Relaxed surfaces of SrBa3O8 (Cmmm)

Miller indices refer to the conventional cell with roughly a = 13.6 Å, b = 7.5 Å, c = 3.7 Å. A slab's termination, or an adsorbate's site, needn't be the most stable one. Unless it was free, the lattice is the bulk crystal's, which may come from another functional.

A (100) slab (6 Ba, 16 O and 2 Sr atoms), relaxed in r2SCAN+rVV10 with the first 12 atoms held:
24
Lattice="3.719 0 0 0 7.4703 0 0 0 27.4495" pbc="T T F"
O 0 0 11.29
O 0 3.735 11.286
Ba 1.86 1.868 12.029
Ba 1.86 5.603 12.029
O 0 0 12.772
O 0 3.735 12.768
O 1.86 1.979 14.677
O 1.86 5.491 14.677
Ba 0 0 15.418
Sr 0 3.735 15.418
O 1.86 1.979 16.158
O 1.86 5.491 16.158
O 1.86 1.753 7.892
O 1.86 5.717 7.892
Ba 0 3.735 8.638
Sr 0 0 8.736
O 1.86 1.774 9.386
O 1.86 5.696 9.386
O 0 0 18.047
O 0 3.735 18.044
Ba 1.86 1.88 18.781
Ba 1.86 5.59 18.781
O 0 0 19.536
O 0 3.735 19.538

A (021) slab (12 Ba, 32 O and 4 Sr atoms), relaxed in r2SCAN+rVV10 with the first 24 atoms held:
48
Lattice="8.5857 0 0 2.114 8.3214 0 0 0 23.8636" pbc="T T F"
O 4.71 3.777 10.535
O 5.879 4.687 10.535
O 4.872 0.465 10.614
Ba 2.668 2.089 10.614
Ba 6.961 2.089 10.614
O 9.049 3.713 10.614
O 1.634 4.624 10.614
Sr 3.725 6.25 10.614
Ba 8.018 6.25 10.614
O 5.816 7.877 10.614
O 0.626 0.401 10.693
O 10.157 7.813 10.693
Sr 0 0 13.249
Ba 4.293 0 13.249
O 2.091 1.626 13.249
O 3.261 2.537 13.249
Ba 1.057 4.161 13.249
Ba 5.35 4.161 13.249
O 3.099 5.849 13.171
O 7.438 5.785 13.249
O 8.608 6.695 13.249
O 4.268 6.758 13.171
O 6.432 1.563 13.328
O 7.601 2.473 13.328
O 2.077 1.648 7.936
O 8.591 6.714 7.936
Ba 4.284 0.018 7.983
O 6.313 1.715 8.035
O 3.255 2.555 7.984
O 7.483 2.625 8.035
Ba 9.627 4.174 7.983
O 7.422 5.795 7.984
Sr 5.322 4.196 8.133
Ba 2.116 8.318 8.058
O 3.178 5.744 8.161
O 4.35 6.656 8.161
O 0.547 0.506 15.702
Sr 6.988 2.054 15.73
O 10.074 7.916 15.702
O 4.827 3.625 15.828
O 5.997 4.535 15.828
Ba 3.722 6.253 15.806
O 4.889 0.455 15.88
Ba 2.683 2.076 15.88
O 9.055 3.695 15.88
O 1.648 4.602 15.927
Ba 8.027 6.232 15.88
O 5.834 7.857 15.927

A (100) slab (9 Ba, 24 O and 3 Sr atoms), relaxed in r2SCAN+rVV10 with the first 16 atoms held:
36
Lattice="3.719 0 0 0 7.4703 0 0 0 34.2268" pbc="T T F"
O 0 0 12.772
O 0 3.735 12.768
O 1.86 1.979 14.677
O 1.86 5.491 14.677
Ba 0 0 15.418
Sr 0 3.735 15.418
O 1.86 1.979 16.158
O 1.86 5.491 16.158
O 0 0 18.063
O 0 3.735 18.067
Ba 1.86 1.868 18.806
Ba 1.86 5.603 18.806
O 0 0 19.546
O 0 3.735 19.549
O 1.86 1.756 21.455
O 1.86 5.714 21.455
O 1.86 1.751 7.891
O 1.86 5.719 7.891
Ba 0 3.735 8.635
Sr 0 0 8.739
O 1.86 1.777 9.385
O 1.86 5.693 9.385
O 0 0 11.294
O 0 3.735 11.285
Ba 1.86 1.874 12.026
Ba 1.86 5.597 12.026
Sr 0 0 22.198
Ba 0 3.735 22.194
O 1.86 1.756 22.935
O 1.86 5.714 22.935
O 0 0 24.823
O 0 3.735 24.825
Ba 1.86 1.855 25.559
Ba 1.86 5.615 25.559
O 0 0 26.317
O 0 3.735 26.314
